Relaxed surfaces of TiO2 (I4/m)

Miller indices refer to the conventional cell with roughly a = 10.2 Å, c = 3.0 Å. A slab's termination, or an adsorbate's site, needn't be the most stable one. Unless it was free, the lattice is the bulk crystal's, which may come from another functional.

A (110) slab with H2O added as an adsorbate (2 H, 33 O and 16 Ti atoms), relaxed in r2SCAN with the first 14 atoms held:
51
Lattice="5.9189 0 0 1.4797 7.2098 0 0 0 28.3565" pbc="T T F"
O 2.956 4.536 6.105
O 5.916 4.535 6.105
Ti 1.477 4.032 7.059
Ti 4.436 4.032 7.059
O 2.956 2.747 7.772
O 5.916 2.747 7.773
O 1.474 0.422 8.361
O 4.434 0.422 8.361
O 1.476 5.175 8.48
O 4.435 5.175 8.48
Ti 2.953 1.419 9.027
Ti 5.912 1.419 9.027
Ti 2.952 5.984 9.635
Ti 5.911 5.984 9.635
O 1.477 2.211 10.163
O 4.437 2.212 10.16
O 1.479 6.905 10.336
O 4.436 6.905 10.336
O 2.959 4.533 10.816
O 5.918 4.537 10.817
Ti 1.474 3.413 11.605
Ti 4.419 3.406 11.593
O 2.959 2.677 12.552
O 5.908 2.674 12.56
O 1.476 4.617 13.264
O 4.431 4.643 13.27
Ti 2.962 3.945 14.243
Ti 5.893 3.866 14.211
O 1.465 2.926 15.143
O 4.438 2.878 15.1
O 2.95 5.311 15.541
O 5.926 5.29 15.513
O 2.894 0.597 15.659
O 5.972 0.596 15.686
Ti 1.475 1.571 16.422
Ti 4.345 1.51 16.506
Ti 1.436 6.026 16.621
Ti 4.482 5.966 16.619
O 2.986 2.333 17.518
O 5.901 6.968 17.454
O 5.903 2.211 17.591
O 2.971 6.921 17.637
O 4.514 4.654 17.83
O 1.417 4.696 17.885
H 2.957 6.599 18.611
Ti 5.949 3.55 18.825
Ti 2.969 3.866 19.074
O 1.481 3.123 19.836
O 2.917 5.624 19.835
O 4.481 3.268 19.897
H 3.577 5.835 20.502

A (110) slab with H2O added as an adsorbate (2 H, 33 O and 16 Ti atoms), relaxed in r2SCAN with the first 14 atoms held:
51
Lattice="5.9189 0 0 1.4797 7.2098 0 0 0 28.3565" pbc="T T F"
O 2.956 4.536 6.105
O 5.916 4.535 6.105
Ti 1.477 4.032 7.059
Ti 4.436 4.032 7.059
O 2.956 2.747 7.772
O 5.916 2.747 7.773
O 1.474 0.422 8.361
O 4.434 0.422 8.361
O 1.476 5.175 8.48
O 4.435 5.175 8.48
Ti 2.953 1.419 9.027
Ti 5.912 1.419 9.027
Ti 2.952 5.984 9.635
Ti 5.911 5.984 9.635
O 1.475 2.21 10.161
O 4.434 2.211 10.161
O 1.474 6.904 10.342
O 4.433 6.904 10.342
O 2.955 4.535 10.813
O 5.915 4.536 10.813
Ti 1.473 3.404 11.598
Ti 4.431 3.403 11.596
O 2.955 2.678 12.548
O 5.913 2.68 12.547
O 1.478 4.631 13.285
O 4.431 4.638 13.286
Ti 2.958 3.926 14.239
Ti 5.913 3.92 14.238
O 1.467 2.845 15.093
O 4.439 2.84 15.082
O 2.941 0.521 15.561
O 5.924 0.516 15.578
O 2.949 5.207 15.606
O 5.918 5.219 15.584
Ti 1.487 1.432 16.318
Ti 4.412 1.423 16.326
Ti 4.436 5.949 16.726
Ti 1.463 5.977 16.725
O 2.962 2.235 17.467
O 5.907 2.153 17.481
O 2.96 6.895 17.532
O 5.906 6.93 17.478
O 4.494 4.595 17.924
O 1.425 4.609 17.961
Ti 5.92 3.408 18.784
Ti 2.943 3.503 18.898
H 2.891 6.152 19.37
O 1.468 2.917 19.785
O 4.447 3.027 19.829
O 2.891 5.429 20.026
H 3.648 5.583 20.601

A (110) slab with NH3 added as an adsorbate (3 H, 1 N, 32 O and 16 Ti atoms), relaxed in r2SCAN with the first 14 atoms held:
52
Lattice="5.9189 0 0 1.4797 7.2098 0 0 0 28.3565" pbc="T T F"
O 2.956 4.536 6.105
O 5.916 4.535 6.105
Ti 1.477 4.032 7.059
Ti 4.436 4.032 7.059
O 2.956 2.747 7.772
O 5.916 2.747 7.773
O 1.474 0.422 8.361
O 4.434 0.422 8.361
O 1.476 5.175 8.48
O 4.435 5.175 8.48
Ti 2.953 1.419 9.027
Ti 5.912 1.419 9.027
Ti 2.952 5.984 9.635
Ti 5.911 5.984 9.635
O 1.477 2.218 10.157
O 4.436 2.218 10.157
O 1.478 6.908 10.334
O 4.437 6.908 10.334
O 2.958 4.545 10.829
O 5.917 4.546 10.829
Ti 1.471 3.404 11.6
Ti 4.429 3.405 11.599
O 2.955 2.665 12.54
O 5.913 2.667 12.538
O 1.476 4.608 13.308
O 4.43 4.611 13.308
Ti 2.957 3.88 14.249
Ti 5.914 3.874 14.249
O 1.464 2.781 15.074
O 4.434 2.779 15.069
O 2.942 0.45 15.571
O 5.913 0.456 15.592
O 2.95 5.128 15.65
O 5.915 5.14 15.629
Ti 1.489 1.376 16.314
Ti 4.407 1.369 16.32
Ti 1.475 5.92 16.763
Ti 4.444 5.895 16.757
O 5.907 2.115 17.468
O 2.951 2.194 17.455
O 2.961 6.86 17.519
O 5.905 6.882 17.492
O 1.421 4.574 18.02
O 4.488 4.563 18.007
Ti 5.913 3.34 18.787
Ti 2.95 3.436 18.934
H 3.018 6.123 19.598
O 1.454 2.871 19.823
O 4.453 2.886 19.826
N 2.946 5.314 20.212
H 2.089 5.407 20.743
H 3.717 5.348 20.867

A (110) slab with NH3 added as an adsorbate (3 H, 1 N, 32 O and 16 Ti atoms), relaxed in r2SCAN with the first 14 atoms held:
52
Lattice="5.9189 0 0 1.4797 7.2098 0 0 0 28.3565" pbc="T T F"
O 2.956 4.536 6.105
O 5.916 4.535 6.105
Ti 1.477 4.032 7.059
Ti 4.436 4.032 7.059
O 2.956 2.747 7.772
O 5.916 2.747 7.773
O 1.474 0.422 8.361
O 4.434 0.422 8.361
O 1.476 5.175 8.48
O 4.435 5.175 8.48
Ti 2.953 1.419 9.027
Ti 5.912 1.419 9.027
Ti 2.952 5.984 9.635
Ti 5.911 5.984 9.635
O 1.475 2.213 10.158
O 4.434 2.213 10.157
O 1.474 6.904 10.341
O 4.433 6.904 10.341
O 2.955 4.538 10.819
O 5.915 4.539 10.819
Ti 1.473 3.402 11.598
Ti 4.431 3.402 11.596
O 2.955 2.664 12.537
O 5.913 2.667 12.536
O 1.478 4.607 13.303
O 4.431 4.611 13.302
Ti 2.958 3.882 14.246
Ti 5.914 3.877 14.246
O 1.467 2.781 15.069
O 4.44 2.779 15.065
O 2.948 0.444 15.551
O 5.918 0.445 15.571
O 2.953 5.13 15.644
O 5.914 5.145 15.622
Ti 1.494 1.368 16.297
Ti 4.411 1.361 16.303
Ti 1.469 5.919 16.751
Ti 4.439 5.895 16.76
O 2.955 2.185 17.436
O 5.914 2.104 17.452
O 2.962 6.855 17.522
O 5.904 6.88 17.493
O 1.419 4.563 17.998
O 4.49 4.551 17.993
Ti 5.919 3.328 18.77
Ti 2.955 3.426 18.921
H 2.944 6.103 19.549
O 1.459 2.857 19.806
O 4.454 2.872 19.809
N 2.945 5.304 20.182
H 2.125 5.373 20.772
H 3.758 5.382 20.781

A (110) slab (32 O and 16 Ti atoms), relaxed in r2SCAN with the first 14 atoms held:
48
Lattice="5.9189 0 0 1.4797 7.2098 0 0 0 28.3565" pbc="T T F"
O 2.956 4.536 6.105
O 5.916 4.535 6.105
Ti 1.477 4.032 7.059
Ti 4.436 4.032 7.059
O 2.956 2.747 7.772
O 5.916 2.747 7.773
O 1.474 0.422 8.361
O 4.434 0.422 8.361
O 1.476 5.175 8.48
O 4.435 5.175 8.48
Ti 2.953 1.419 9.027
Ti 5.912 1.419 9.027
Ti 2.952 5.984 9.635
Ti 5.911 5.984 9.635
O 1.475 2.217 10.153
O 4.434 2.217 10.153
O 1.474 6.905 10.341
O 4.434 6.905 10.341
O 2.955 4.545 10.828
O 5.914 4.545 10.828
Ti 1.473 3.4 11.596
Ti 4.433 3.4 11.596
O 2.954 2.648 12.52
O 5.914 2.648 12.52
O 1.475 4.574 13.336
O 4.434 4.574 13.336
Ti 2.956 3.823 14.259
Ti 5.915 3.822 14.26
O 1.474 2.677 15.028
O 4.434 2.677 15.028
O 2.954 0.315 15.514
O 5.914 0.315 15.515
O 2.953 5.003 15.703
O 5.914 5.004 15.703
Ti 1.475 1.237 16.218
Ti 4.434 1.237 16.218
Ti 1.475 5.801 16.83
Ti 4.434 5.8 16.83
O 2.954 2.043 17.376
O 5.913 2.043 17.377
O 2.955 6.797 17.496
O 5.913 6.797 17.495
O 1.474 4.472 18.084
O 4.434 4.471 18.081
Ti 2.954 3.186 18.795
Ti 5.914 3.187 18.796
O 1.475 2.682 19.75
O 4.433 2.685 19.751
